Relaxed point defects in InSc3O10Ba6Se4Cu4 (Amm2)

Each is one defect in a periodic cell, named by the atoms that it adds and removes. Nearby atoms may have rearranged, and its site needn't be the most stable one. Unless it was free, the lattice is the bulk crystal's, which may come from another functional.

Sc in place of one O atom (Ba24Cu16In4O39Sc13Se16, charge +1), loosely relaxed in r2SCAN:
112
Lattice="11.845 0 0 0 11.8451 0 5.9225 -2.9613 13.954" pbc="T T T"
O 11.602 0.659 0.145
Ba 0.077 8.768 0.096
O 10.428 3.945 1.416
Sc 11.376 2.088 1.686
Sc 3.121 3 1.834
Sc 8.629 2.955 1.878
Sc 3.089 8.849 1.929
In 5.905 -0.033 1.983
In 11.982 5.688 2.041
In 5.944 5.93 2.022
Sc 8.896 8.76 1.955
O 1.642 10.243 2.112
O 4.249 1.431 2.188
O 10.332 7.214 2.176
O 1.644 7.47 2.168
O 7.48 10.322 2.156
O 7.269 1.487 2.326
O 4.352 4.483 2.312
O 4.508 7.419 2.338
O 10.383 10.08 2.312
O 1.277 2.611 2.371
O 7.425 4.456 2.374
O 7.455 7.377 2.375
O 4.47 10.361 2.372
In 11.905 -0.34 2.476
O 9.953 1.913 2.998
Ba 8.856 -0.052 4.037
Ba 8.953 5.891 4.022
Ba 2.924 5.971 4.005
Ba 11.88 8.605 3.999
Ba 5.979 8.897 4.007
Ba 2.958 -0.016 4.052
Ba 5.903 2.952 4.065
Ba 11.799 3.025 4.684
Se 5.905 -0.013 5.648
Se 3.023 2.988 5.648
Se 5.918 5.936 5.571
Se 8.889 8.827 5.586
Se 2.978 8.875 5.554
Se 11.847 -0.097 5.83
Se 8.786 3.019 5.83
Se 11.865 5.975 5.902
Cu 10.234 1.386 7.048
Cu 4.513 1.562 7.028
Cu 4.468 7.418 6.969
Cu 7.4 7.379 6.989
Cu 13.403 10.243 7.042
Cu 4.386 10.293 6.987
Cu 7.482 10.36 6.984
Cu 13.456 1.448 7.06
Cu 7.31 1.456 7.057
Cu 4.489 4.515 7.059
Cu 13.563 4.541 7.08
Cu 7.369 4.636 7.069
Cu 10.179 4.614 7.125
Cu 10.305 7.5 7.088
Cu 13.438 7.498 7.092
Cu 10.281 10.241 7.064
Se 11.89 3.001 8.3
Se 5.948 8.914 8.329
Se 14.87 -0.001 8.391
Se 8.859 -0.019 8.463
Se 5.936 3.057 8.471
Se 14.903 6.001 8.482
Se 8.844 6.052 8.546
Se 11.864 8.893 8.499
Ba 5.918 0.024 9.801
Ba 11.891 0.036 9.84
Ba 8.954 3.033 9.874
Ba 11.889 5.931 9.931
Ba 14.823 2.981 9.952
Ba 8.843 8.935 9.998
Ba 14.86 8.904 9.978
Ba 5.95 6.1 10.053
O 13.322 -1.48 11.529
O 7.47 1.582 11.489
O 10.389 -1.428 11.642
O 16.328 -1.389 11.559
O 10.422 1.52 11.586
O 13.345 1.475 11.642
O 16.33 4.529 11.621
O 7.469 4.552 11.603
O 10.374 7.451 11.61
O 7.411 -1.401 11.66
O 16.293 1.551 11.671
O 10.409 4.475 11.665
O 13.372 4.462 11.651
O 13.355 7.409 11.725
Sc 8.974 0.062 11.797
Sc 5.982 3.136 11.791
Sc 14.776 -0.03 11.903
Sc 11.908 2.986 11.913
Sc 8.939 5.988 11.92
O 7.401 7.528 11.943
O 16.3 7.519 11.861
Sc 11.86 8.892 11.852
Sc 14.845 5.934 11.957
Sc 5.884 9.031 12.142
Ba 6.124 0.379 13.259
Ba 11.825 -0.01 13.679
O 11.8 -2.934 13.834
O 14.501 -0.296 13.846
O 8.92 0.153 13.813
O 6.089 3.091 13.767
Ba 8.969 3.096 13.772
Ba 8.952 8.847 13.849
O 11.873 2.95 13.88
Ba 14.956 2.935 13.88
O 14.813 5.811 13.925
O 9.097 5.922 13.889
Ba 11.924 5.913 13.863
Ba 14.709 8.779 13.887

Sc in place of one O atom (Ba24Cu16In4O39Sc13Se16, charge +3), loosely relaxed in r2SCAN:
112
Lattice="11.845 0 0 0 11.8451 0 5.9225 -2.9613 13.954" pbc="T T T"
In 11.825 0.003 1.928
Sc 2.933 2.961 1.885
Sc 8.901 2.97 1.867
In 5.955 5.894 1.93
Sc 11.844 5.896 1.862
Sc 8.902 8.848 1.902
Sc 2.953 8.874 1.885
In 5.9 -0.02 2.005
O 1.485 1.495 2.144
O 7.421 1.497 2.14
O 4.444 4.387 2.122
O 1.495 7.394 2.08
O 4.454 7.416 2.104
O 1.49 10.347 2.129
O 10.325 10.346 2.149
O 4.396 1.502 2.193
O 10.32 1.486 2.178
O 1.495 4.427 2.165
O 7.436 4.396 2.191
O 10.366 4.417 2.212
O 7.439 7.401 2.153
O 10.373 7.394 2.167
O 7.425 10.314 2.177
O 4.403 10.318 2.263
Ba 3.145 5.906 3.782
Ba 11.839 9.001 3.817
Ba 2.946 -0.004 3.913
Ba 8.86 -0.006 3.913
Ba 11.83 2.834 3.853
Ba 5.918 2.929 3.91
Ba 8.821 5.899 3.874
Ba 5.922 8.869 3.924
In 12.034 5.942 4.799
Se 8.823 2.903 5.436
Se 8.868 8.905 5.414
Se 5.896 -0.029 5.533
Se 11.847 -0.011 5.536
Se 2.973 2.957 5.488
Se 5.949 5.905 5.517
Se 2.941 8.853 5.46
Cu 4.393 1.427 6.895
Cu 7.373 1.512 6.903
Cu 10.325 1.469 6.891
Cu 13.344 1.469 6.935
Cu 13.459 4.279 6.893
Cu 7.35 4.365 6.92
Cu 4.473 4.464 6.919
Cu 4.408 7.339 6.886
Cu 7.43 7.425 6.925
Cu 13.455 7.525 6.903
Cu 7.409 10.289 6.883
Cu 10.367 10.343 6.935
Cu 13.304 10.313 6.906
Cu 4.329 10.366 6.893
Cu 10.009 4.114 7.064
Se 11.644 5.887 7.136
Cu 10.05 7.697 7.055
Se 5.877 8.856 8.247
Se 8.863 -0.021 8.258
Se 14.782 -0.014 8.344
Se 5.869 2.916 8.341
Se 11.808 2.83 8.377
Se 8.71 5.89 8.404
Se 14.861 5.913 8.366
Se 11.836 8.96 8.403
Ba 5.971 -0.094 9.726
Ba 14.73 3.002 9.783
Ba 11.79 -0.025 9.907
Ba 8.873 2.923 9.928
Ba 5.886 5.933 9.904
Ba 14.787 8.842 9.907
Ba 8.848 8.881 9.935
Ba 11.831 5.907 10.109
O 16.292 -1.318 11.526
O 7.376 -1.486 11.581
O 7.214 1.43 11.551
O 10.327 1.457 11.618
O 13.485 1.48 11.553
O 16.243 4.251 11.584
O 13.334 4.408 11.641
O 10.326 7.404 11.628
O 16.263 7.39 11.611
O 10.318 -1.486 11.665
O 13.273 -1.538 11.697
O 10.344 4.404 11.68
O 7.418 4.458 11.716
O 7.369 7.402 11.653
O 13.328 7.379 11.697
Sc 14.632 -0.18 11.896
Sc 8.844 -0.028 11.886
Sc 11.853 2.922 11.871
Sc 6.059 3.092 11.898
Sc 14.801 5.893 11.901
Sc 8.885 5.952 11.911
Sc 5.901 8.892 11.863
Sc 11.783 8.85 11.933
O 14.897 0.079 13.827
O 17.65 2.821 13.817
O 11.874 2.87 13.806
O 17.698 8.908 13.801
Ba 5.954 -0.062 13.904
O 8.839 0.012 13.857
Ba 11.762 -0.048 13.943
Ba 8.966 2.971 13.884
Ba 14.755 2.996 13.91
Ba 11.841 5.914 13.939
O 14.849 5.887 13.871
Ba 5.934 5.989 13.899
O 8.911 5.97 13.874
O 11.771 8.834 13.871
Ba 14.753 8.795 13.942
Ba 8.87 8.874 13.883

Sc in place of one O atom (Ba24Cu16In4O39Sc13Se16, charge +5), loosely relaxed in r2SCAN:
112
Lattice="11.845 0 0 0 11.8451 0 5.9225 -2.9613 13.954" pbc="T T T"
O 2.987 8.902 0.029
Sc 11.228 5.289 1.179
Sc 8.765 2.839 1.883
Sc 2.938 2.982 1.898
Sc 8.898 8.864 1.909
In 5.916 -0.008 1.998
In 11.832 0.002 1.965
O 1.135 4.766 2.037
In 5.922 5.908 1.969
O 10.695 7.043 2.018
Sc 3.049 8.97 2.025
O 4.358 1.563 2.114
O 7.482 10.281 2.125
O 10.273 1.405 2.193
O 1.413 1.636 2.188
O 7.328 4.348 2.183
O 7.551 7.335 2.183
O 4.527 7.475 2.24
O 10.42 10.208 2.249
O 1.557 10.454 2.224
O 7.365 1.439 2.33
O 4.281 4.498 2.258
O 10.175 4.245 2.371
O 4.467 10.391 2.354
O 1.714 7.636 2.73
In 12.209 6.292 3.368
Ba 8.874 -0.037 3.971
Ba 2.979 0.09 3.971
Ba 5.879 2.95 3.957
Ba 11.775 2.876 3.997
Ba 8.794 5.844 3.987
Ba 5.998 8.901 3.981
Ba 3.316 6.003 4.187
Ba 11.942 9.255 4.177
Se 8.931 8.879 5.437
Se 8.815 2.914 5.505
Se 2.99 3 5.543
Se 5.948 0.022 5.614
Se 3.052 8.997 5.598
Se 11.856 0.107 5.7
Se 6.037 5.93 5.708
Se 11.826 5.941 5.815
Cu 7.441 10.279 6.919
Cu 4.448 -1.39 6.971
Cu 13.408 -1.387 6.998
Cu 4.409 1.468 6.963
Cu 7.386 1.54 6.979
Cu 10.215 1.493 6.97
Cu 13.458 1.494 6.976
Cu 7.39 4.288 6.993
Cu 13.383 4.332 6.975
Cu 4.564 4.353 6.992
Cu 4.462 7.463 6.985
Cu 7.527 7.519 6.978
Cu 10.196 7.554 7.041
Cu 13.496 7.587 7.021
Cu 10.266 10.354 6.983
Cu 10.139 4.23 7.057
Se 8.857 -0.03 8.34
Se 11.814 2.963 8.316
Se 8.883 5.897 8.334
Se 14.807 5.912 8.278
Se 11.842 8.894 8.301
Se 5.95 8.863 8.352
Se 14.833 0.036 8.464
Se 5.891 2.905 8.499
Ba 5.994 -0.137 9.772
Ba 14.675 3.039 9.792
Ba 11.793 -0.019 9.869
Ba 8.892 2.938 9.917
Ba 5.914 5.937 9.858
Ba 11.827 5.93 9.914
Ba 14.791 8.84 9.896
Ba 8.892 8.857 9.961
O 7.301 1.425 11.479
O 16.241 4.348 11.47
O 13.267 -1.535 11.593
O 16.298 -1.373 11.608
O 10.339 1.457 11.596
O 13.432 1.495 11.611
O 10.311 4.421 11.64
O 7.384 7.337 11.64
O 16.27 7.371 11.585
O 7.39 -1.531 11.674
O 10.335 -1.483 11.686
Sc 5.984 3.026 11.684
O 13.282 4.43 11.665
O 10.341 7.368 11.694
O 13.329 7.371 11.674
Sc 11.766 2.956 11.842
Sc 5.918 8.796 11.836
Sc 14.621 -0.183 11.906
Sc 8.856 -0.002 11.878
Sc 14.813 5.897 11.881
Sc 11.806 8.839 11.922
O 7.36 4.386 11.966
Sc 8.885 5.916 11.993
O 16.932 2.129 13.22
Ba 5.987 -0.37 13.704
Ba 14.439 3.03 13.721
O 11.734 2.917 13.816
O 5.874 8.774 13.812
O 14.674 -0.137 13.866
Ba 11.747 -0.043 13.878
O 8.798 0.101 13.877
Ba 8.992 3.001 13.941
O 14.904 5.841 13.881
Ba 11.843 5.948 13.873
Ba 5.959 6.026 13.93
Ba 14.765 8.784 13.891
Ba 8.912 8.875 13.885
O 11.834 8.863 13.87

Sc in place of one O atom (Ba24Cu16In4O39Sc13Se16, charge -1), loosely relaxed in r2SCAN:
112
Lattice="11.845 0 0 0 11.8451 0 5.9225 -2.9613 13.954" pbc="T T T"
Ba 0.042 8.892 0.036
Sc 8.656 2.981 1.792
Sc 3.058 8.788 1.832
Sc 3.07 3.035 1.895
O 10.028 4.421 1.925
In 11.982 5.761 1.923
In 5.952 5.964 1.926
Sc 8.959 8.897 1.89
In 5.871 -0.011 2.043
O 4.367 4.47 1.962
In 11.949 0.164 2.098
O 10.017 1.512 2.09
O 1.645 7.436 2.142
O 1.589 10.2 2.082
O 10.413 7.428 2.168
O 7.494 7.451 2.204
O 7.464 10.378 2.161
O 10.409 10.365 2.211
O 7.133 1.58 2.304
O 4.508 7.411 2.333
O 4.448 10.351 2.257
O 7.279 4.432 2.368
O 3.953 1.568 2.947
O 2.074 3.555 3.523
Ba 11.395 3.053 3.798
Ba 8.881 -0.01 3.918
Ba 8.957 5.925 3.861
Ba 11.874 8.759 3.866
Ba 5.986 8.876 3.947
Ba 2.786 -0.571 4.037
Ba 2.933 5.932 4.017
Ba 5.951 3.047 4.103
Sc 2.707 2.214 4.68
Se 6.078 6.042 5.489
Se 8.846 8.817 5.485
Se 5.87 -0.05 5.552
Se 11.617 -0.411 5.723
Se 8.767 2.928 5.673
Se 2.998 8.707 5.693
Se 11.857 5.905 5.751
Cu 12.689 1.52 6.373
Se 3.483 3.523 6.501
Cu 12.893 3.858 6.581
Cu 4.499 1.371 6.981
Cu 7.27 1.383 7.032
Cu 10.244 1.472 7.018
Cu 10.33 4.35 6.999
Cu 7.491 4.582 7.037
Cu 7.475 7.408 7.001
Cu 10.336 7.471 6.986
Cu 13.382 10.247 7.043
Cu 4.427 10.288 7.039
Cu 7.436 10.36 6.953
Cu 13.328 7.367 7.125
Cu 4.607 7.452 7.064
Cu 10.111 10.127 7.061
Cu 5.02 5.008 7.334
Se 8.828 -0.024 8.402
Se 14.823 -0.037 8.365
Se 8.929 5.963 8.446
Se 6.007 8.928 8.405
Se 11.728 2.904 8.519
Se 6.077 3 8.52
Se 11.832 8.87 8.458
Se 14.931 6.129 8.597
Ba 11.794 -0.018 9.833
Ba 14.812 3.012 9.801
Ba 5.896 0.018 9.929
Ba 11.904 5.935 9.881
Ba 8.895 2.933 9.954
Ba 8.888 8.895 9.955
Ba 14.815 8.937 9.987
Ba 5.998 6.013 10.064
O 13.284 1.491 11.507
O 7.368 -1.471 11.573
O 10.327 -1.462 11.629
O 13.258 -1.448 11.586
O 16.246 1.502 11.646
O 10.396 4.449 11.586
O 13.354 4.476 11.593
O 16.293 4.479 11.565
O 10.392 7.412 11.629
O 16.267 -1.432 11.708
O 7.382 1.47 11.702
O 7.462 4.458 11.66
O 16.311 7.457 11.723
Sc 14.727 0.036 11.812
O 10.33 1.465 11.76
Sc 5.912 3.009 11.841
Sc 11.881 2.991 11.832
O 7.456 7.442 11.773
O 13.323 7.437 11.767
Sc 8.82 -0.031 11.929
Sc 8.952 5.917 11.859
Sc 14.848 5.953 11.864
Sc 11.828 8.907 11.931
Sc 5.917 8.921 11.965
Ba 17.577 0.041 13.722
Ba 11.811 0.06 13.668
Ba 8.896 3.016 13.718
O 14.542 0.008 13.775
O 11.925 3.046 13.795
Ba 14.894 3.022 13.834
O 5.868 3.099 13.772
O 9.077 5.844 13.826
Ba 11.957 5.927 13.806
Ba 8.833 8.772 13.797
O 5.927 -2.863 13.904
O 11.665 -2.815 13.909
O 8.702 -0.228 13.913
O 14.862 5.911 13.865
Ba 14.881 8.874 13.92

Sc in place of one O atom (Ba24Cu16In4O39Sc13Se16, charge -3), loosely relaxed in r2SCAN:
112
Lattice="11.845 0 0 0 11.8451 0 5.9225 -2.9613 13.954" pbc="T T T"
Ba 8.899 0.043 0.031
Sc 8.774 3.06 1.752
In 12.128 5.656 1.791
Sc 2.988 8.627 1.797
O 7.343 1.673 1.867
Sc 2.807 3.305 1.902
Sc 9.006 8.884 1.881
O 4.428 10.017 1.885
O 4.374 4.443 2
In 5.953 5.945 1.954
O 1.571 10.125 2.002
In 5.907 -0.009 2.129
In 11.992 0.166 2.123
O 10.105 1.553 2.141
O 10.182 4.5 2.114
O 7.551 10.337 2.068
O 10.448 7.427 2.183
O 7.489 7.464 2.199
O 10.425 10.403 2.218
O 7.337 4.45 2.358
O 1.59 7.309 2.442
O 4.479 7.316 2.432
O 3.572 1.852 3.029
O 1.837 3.769 3.631
Ba 3.13 -0.581 3.772
Ba 8.8 0.002 3.87
Ba 5.883 2.858 3.918
Ba 11.288 3.007 3.93
Ba 8.961 5.97 3.881
Ba 11.884 8.81 3.878
Ba 5.995 8.945 3.875
Ba 3.02 5.951 4.215
Sc 2.403 2.22 4.587
Se 6.105 6.076 5.499
Se 8.878 8.838 5.465
Se 11.55 -0.256 5.67
Se 8.719 2.946 5.709
Se 11.839 5.85 5.736
Se 2.93 8.793 5.744
Se 5.901 -0.015 5.931
Se 3.545 3.412 6.392
Cu 3.732 0.956 6.643
Cu 12.987 3.799 6.72
Cu 13.081 1.227 6.76
Cu 13.388 -1.373 6.984
Cu 10.37 1.486 6.98
Cu 10.333 4.341 7.009
Cu 4.615 7.494 7.05
Cu 7.47 7.504 6.994
Cu 10.399 7.492 6.971
Cu 7.54 10.259 6.987
Cu 7.308 1.547 7.139
Cu 7.442 4.598 7.055
Cu 13.236 7.37 7.1
Cu 10.157 10.162 7.059
Cu 4.293 10.328 7.06
Cu 4.947 5.006 7.276
Se 8.874 -0.009 8.435
Se 8.944 5.997 8.417
Se 11.835 8.91 8.444
Se 11.757 2.887 8.526
Se 14.893 6.113 8.51
Se 5.981 8.932 8.456
Se 6.081 3.115 8.595
Se 14.701 -0.075 8.654
Ba 5.912 0.046 9.833
Ba 14.831 3.03 9.762
Ba 11.759 -0.027 9.944
Ba 8.915 2.925 9.925
Ba 11.897 5.933 9.908
Ba 5.994 6.04 10.023
Ba 8.892 8.889 9.981
Ba 14.804 8.898 10.026
O 13.3 1.506 11.523
O 16.281 1.524 11.54
O 16.286 4.502 11.499
O 7.361 -1.452 11.557
O 10.405 4.428 11.55
O 7.467 4.453 11.554
O 13.369 4.462 11.584
O 10.328 -1.5 11.676
O 13.28 -1.454 11.7
O 16.286 -1.43 11.66
O 7.401 1.474 11.716
O 10.383 7.38 11.667
O 13.325 7.411 11.715
O 16.317 7.452 11.726
Sc 14.765 0.063 11.771
O 10.342 1.453 11.759
Sc 5.919 3.038 11.768
Sc 8.932 5.883 11.848
O 7.461 7.44 11.787
Sc 8.833 -0.056 11.95
Sc 11.912 2.989 11.857
Sc 14.848 5.947 11.867
Sc 5.922 8.928 11.966
Sc 11.842 8.876 11.964
Ba 17.617 0.02 13.631
Ba 8.948 2.945 13.618
O 14.766 0.199 13.74
O 17.653 3.216 13.698
Ba 11.854 -0.014 13.769
O 11.903 3.037 13.817
Ba 14.927 3.049 13.833
O 8.905 5.613 13.786
O 11.736 -2.938 13.903
O 5.935 -2.81 13.909
O 8.749 -0.248 13.931
O 14.903 5.882 13.851
Ba 5.944 5.965 13.94
Ba 11.941 5.978 13.894
Ba 8.906 8.731 13.861

Sc in place of one O atom (Ba24Cu16In4O39Sc13Se16, charge +2, atomic moments summing to 0.4 μB), loosely relaxed in r2SCAN:
112
Lattice="11.845 0 0 0 11.8451 0 5.9225 -2.9613 13.954" pbc="T T T"
In 11.828 -0.007 1.927
Sc 2.938 2.954 1.883
Sc 8.897 2.965 1.872
In 5.952 5.897 1.928
Sc 11.847 5.898 1.866
Sc 2.946 8.868 1.88
Sc 8.896 8.852 1.899
In 5.902 -0.016 1.999
O 4.446 4.385 2.126
O 1.495 7.391 2.106
O 4.451 7.421 2.108
O 1.492 10.34 2.143
O 1.49 1.485 2.151
O 4.397 1.497 2.206
O 7.421 1.499 2.161
O 10.321 1.481 2.171
O 1.495 4.422 2.16
O 7.436 4.399 2.191
O 10.366 4.417 2.197
O 7.433 7.406 2.165
O 10.369 7.393 2.168
O 4.4 10.318 2.24
O 7.419 10.316 2.182
O 10.323 10.343 2.16
Ba 11.831 2.832 3.837
Ba 3.142 5.906 3.772
Ba 11.836 8.991 3.815
Ba 2.948 -0.01 3.911
Ba 8.858 -0.009 3.907
Ba 5.918 2.932 3.907
Ba 8.823 5.9 3.865
Ba 5.917 8.873 3.916
In 12.037 5.922 4.81
Se 8.832 2.896 5.437
Se 8.856 8.908 5.414
Se 5.884 -0.026 5.515
Se 11.851 -0.013 5.522
Se 2.963 2.968 5.467
Se 5.946 5.909 5.508
Se 2.944 8.845 5.453
Cu 10.337 1.446 6.903
Cu 4.399 1.466 6.892
Cu 7.357 1.49 6.904
Cu 13.344 1.49 6.928
Cu 13.472 4.284 6.906
Cu 7.367 4.377 6.914
Cu 4.463 4.466 6.915
Cu 4.412 7.341 6.894
Cu 7.419 7.429 6.923
Cu 13.46 7.524 6.906
Cu 4.36 10.338 6.909
Cu 7.384 10.309 6.892
Cu 13.315 10.314 6.909
Cu 10.351 10.366 6.913
Cu 10.022 4.109 7.062
Se 11.642 5.895 7.146
Cu 10.048 7.708 7.055
Se 8.846 -0.022 8.265
Se 14.786 -0.019 8.305
Se 5.881 2.931 8.316
Se 5.882 8.86 8.264
Se 11.82 2.831 8.381
Se 8.713 5.899 8.4
Se 14.863 5.908 8.372
Se 11.826 8.969 8.388
Ba 5.924 -0.045 9.812
Ba 11.804 -0.024 9.915
Ba 8.862 2.922 9.933
Ba 14.777 2.956 9.861
Ba 5.886 5.92 9.912
Ba 8.844 8.884 9.944
Ba 14.785 8.856 9.917
Ba 11.833 5.906 10.119
O 7.375 -1.487 11.599
O 16.276 -1.417 11.562
O 7.307 1.444 11.591
O 10.331 1.456 11.624
O 13.395 1.465 11.589
O 16.26 4.347 11.623
O 7.372 7.392 11.643
O 10.326 7.401 11.645
O 16.262 7.388 11.616
O 10.327 -1.49 11.652
O 13.294 -1.513 11.666
O 7.397 4.435 11.675
O 10.335 4.407 11.671
O 13.333 4.41 11.655
O 13.324 7.391 11.689
Sc 14.692 -0.12 11.886
Sc 8.853 -0.024 11.889
Sc 11.847 2.917 11.874
Sc 6 3.034 11.886
Sc 8.867 5.932 11.9
Sc 14.806 5.9 11.904
Sc 5.895 8.881 11.867
Sc 11.799 8.867 11.924
O 14.86 0.041 13.839
O 11.862 2.888 13.811
O 17.691 2.864 13.828
O 5.87 8.887 13.807
Ba 5.942 -0.051 13.864
O 8.856 -0.007 13.862
Ba 11.791 -0.036 13.91
Ba 8.936 2.957 13.852
Ba 14.769 2.981 13.872
O 8.886 5.947 13.868
Ba 11.837 5.914 13.929
O 14.833 5.901 13.876
Ba 5.922 5.956 13.865
Ba 14.765 8.822 13.909
Ba 8.871 8.867 13.87
O 11.789 8.857 13.865

Sc in place of one O atom (Ba24Cu16In4O39Sc13Se16, charge +4, atomic moments summing to 0.8 μB), loosely relaxed in r2SCAN:
112
Lattice="11.845 0 0 0 11.8451 0 5.9225 -2.9613 13.954" pbc="T T T"
O 2.978 8.883 0.03
Sc 11.305 5.372 1.161
O 1.244 4.656 1.817
O 10.597 7.152 1.848
Sc 8.767 2.838 1.869
Sc 2.906 3.006 1.873
Sc 8.925 8.833 1.883
In 5.909 -0.018 2.001
In 11.828 -0.001 1.982
In 5.923 5.902 1.973
Sc 3.028 8.941 2.027
O 4.354 1.556 2.128
O 7.48 10.274 2.137
O 10.274 1.412 2.213
O 1.421 1.612 2.202
O 7.336 4.346 2.193
O 10.186 4.253 2.229
O 7.535 7.337 2.189
O 4.513 7.458 2.247
O 10.406 10.224 2.248
O 1.545 10.432 2.231
O 7.363 1.433 2.33
O 4.3 4.481 2.253
O 4.453 10.374 2.345
O 1.685 7.597 2.721
In 12.168 6.231 3.434
Ba 8.841 5.837 3.946
Ba 8.871 -0.042 3.969
Ba 2.977 0.094 3.963
Ba 5.875 2.945 3.952
Ba 11.767 2.914 3.958
Ba 6.005 8.895 3.966
Ba 3.291 5.993 4.17
Ba 11.932 9.21 4.159
Se 8.838 2.938 5.529
Se 8.93 8.876 5.451
Se 5.954 0.027 5.609
Se 2.986 3.006 5.566
Se 3.057 8.994 5.609
Se 11.861 0.101 5.675
Se 6.035 5.93 5.681
Se 11.842 5.997 6.085
Cu 7.441 10.279 6.919
Cu 4.459 -1.382 6.969
Cu 13.394 -1.402 7.01
Cu 4.414 1.466 6.963
Cu 10.266 1.518 6.97
Cu 13.422 1.51 6.983
Cu 7.386 1.558 6.976
Cu 7.396 4.332 6.985
Cu 10.197 4.303 7.045
Cu 13.388 4.321 7.004
Cu 4.552 4.381 7.01
Cu 4.452 7.426 6.989
Cu 7.529 7.504 6.977
Cu 13.505 7.594 7.045
Cu 10.29 10.355 6.981
Cu 10.177 7.571 7.066
Se 8.865 -0.022 8.325
Se 14.835 5.915 8.344
Se 5.944 8.862 8.341
Se 11.808 2.938 8.372
Se 8.84 5.893 8.391
Se 11.84 8.928 8.356
Se 14.83 0.039 8.453
Se 5.893 2.912 8.497
Ba 5.99 -0.127 9.778
Ba 14.688 3.026 9.807
Ba 11.797 -0.015 9.882
Ba 8.897 2.937 9.915
Ba 5.912 5.944 9.884
Ba 11.819 5.93 9.893
Ba 14.798 8.852 9.898
Ba 8.883 8.854 9.964
O 7.31 1.425 11.48
O 16.244 4.355 11.483
O 13.267 -1.538 11.591
O 16.3 -1.365 11.603
O 10.341 1.456 11.608
O 13.439 1.492 11.616
O 10.313 4.421 11.637
O 13.282 4.429 11.649
O 13.319 7.376 11.644
O 16.266 7.387 11.602
O 7.387 -1.528 11.659
O 10.337 -1.491 11.665
Sc 5.983 3.021 11.678
O 7.381 7.346 11.66
O 10.336 7.364 11.695
Sc 11.774 2.956 11.845
Sc 14.62 -0.187 11.908
Sc 8.862 -0.014 11.867
Sc 14.798 5.905 11.86
Sc 5.915 8.811 11.857
Sc 11.802 8.836 11.911
O 7.358 4.383 11.963
Sc 8.881 5.912 11.992
O 16.933 2.131 13.209
Ba 5.988 -0.341 13.735
Ba 14.465 3.032 13.74
O 11.746 2.919 13.82
O 5.871 8.79 13.829
O 14.646 -0.178 13.86
Ba 11.739 -0.056 13.889
O 8.844 0.029 13.855
Ba 8.988 2.983 13.937
Ba 11.844 5.944 13.877
O 14.842 5.882 13.855
Ba 5.945 6.023 13.932
Ba 14.754 8.772 13.904
Ba 8.911 8.873 13.898
O 11.83 8.855 13.866

Sc in place of one O atom (Ba24Cu16In4O39Sc13Se16, charge -2, atomic moments summing to 0.6 μB), relaxed in r2SCAN:
112
Lattice="11.845 0 0 0 11.8451 0 5.9225 -2.9613 13.954" pbc="T T T"
Ba 8.91 0.055 0.015
O 2.81 2.714 0.024
Sc 8.734 3.077 1.753
In 12.103 5.685 1.807
Sc 2.993 8.601 1.776
Sc 8.997 8.928 1.884
O 4.476 9.943 1.892
O 7.415 1.628 2.047
O 10.175 1.637 2.048
Sc 2.766 3.234 1.986
In 5.916 5.922 1.971
O 1.597 10.128 1.956
In 5.881 0.022 2.072
In 12.022 0.221 2.061
O 4.324 4.39 2.067
O 10.1 4.575 2.078
O 7.532 10.364 2.135
O 7.47 7.476 2.17
O 10.429 7.479 2.179
O 10.428 10.458 2.198
O 7.28 4.434 2.387
O 1.575 7.319 2.433
O 4.449 7.272 2.464
O 3.498 1.82 3.197
Ba 3.189 -0.653 3.741
O 1.78 3.67 3.731
Ba 8.839 0.069 3.824
Ba 11.901 8.869 3.837
Ba 11.223 3.155 3.874
Ba 8.898 6.03 3.868
Ba 6.009 8.918 3.872
Ba 5.824 2.854 3.984
Ba 2.986 5.905 4.192
Sc 2.189 2.012 4.607
Se 11.877 0.069 5.446
Se 8.986 9.002 5.502
Se 11.738 5.952 5.619
Se 6.095 6.078 5.577
Se 8.735 2.931 5.72
Se 5.901 -0.046 5.843
Se 2.91 8.762 5.756
Se 3.328 3.282 6.452
Cu 3.772 0.874 6.636
Cu 10.479 -1.388 6.965
Cu 13.356 -1.39 6.966
Cu 10.378 1.374 6.959
Cu 10.298 4.443 6.984
Cu 13.155 4.582 7.033
Cu 10.334 7.498 6.971
Cu 7.577 7.582 6.971
Cu 7.467 10.26 6.975
Cu 7.312 1.477 7.091
Cu 7.454 4.539 7.06
Cu 13.222 7.283 7.074
Cu 4.566 7.394 7.061
Cu 4.331 10.257 7.052
Cu 13.169 1.157 7.185
Cu 4.932 4.82 7.225
Se 8.907 -0.036 8.372
Se 11.83 2.922 8.35
Se 8.933 5.991 8.42
Se 5.962 8.895 8.444
Se 11.846 8.923 8.376
Se 14.837 6.031 8.496
Se 6.079 3.047 8.575
Se 14.729 -0.1 8.676
Ba 14.833 3.005 9.821
Ba 5.931 0.028 9.857
Ba 8.944 2.902 9.891
Ba 11.877 5.935 9.943
Ba 11.754 -0.019 9.986
Ba 5.985 5.997 9.989
Ba 8.907 8.891 9.957
Ba 14.803 8.873 9.994
O 7.376 -1.465 11.543
O 13.29 1.507 11.511
O 7.471 4.427 11.518
O 10.404 4.4 11.518
O 16.288 4.491 11.519
O 13.281 -1.459 11.649
O 16.287 1.504 11.58
O 13.358 4.456 11.62
O 10.326 -1.508 11.7
O 16.277 -1.441 11.658
O 7.411 1.458 11.709
O 7.462 7.416 11.743
O 10.381 7.376 11.666
O 13.332 7.404 11.661
O 16.317 7.435 11.676
Sc 14.754 0.053 11.775
O 10.339 1.435 11.769
Sc 5.928 3.021 11.78
Sc 8.926 5.858 11.828
Sc 11.902 2.98 11.887
Sc 14.846 5.945 11.87
Sc 5.926 8.908 11.923
Sc 11.861 8.872 11.937
Sc 8.826 -0.071 11.991
Ba 8.928 2.912 13.632
Ba 17.59 -0.004 13.653
O 14.668 0.174 13.744
O 5.844 3.212 13.71
Ba 11.825 -0.023 13.802
O 11.865 2.999 13.839
Ba 14.928 3.067 13.849
O 8.917 5.585 13.767
Ba 8.908 8.703 13.829
O 5.949 -2.838 13.861
O 14.889 5.934 13.854
Ba 5.942 5.975 13.929
Ba 11.951 5.972 13.894
O 11.851 8.889 13.865
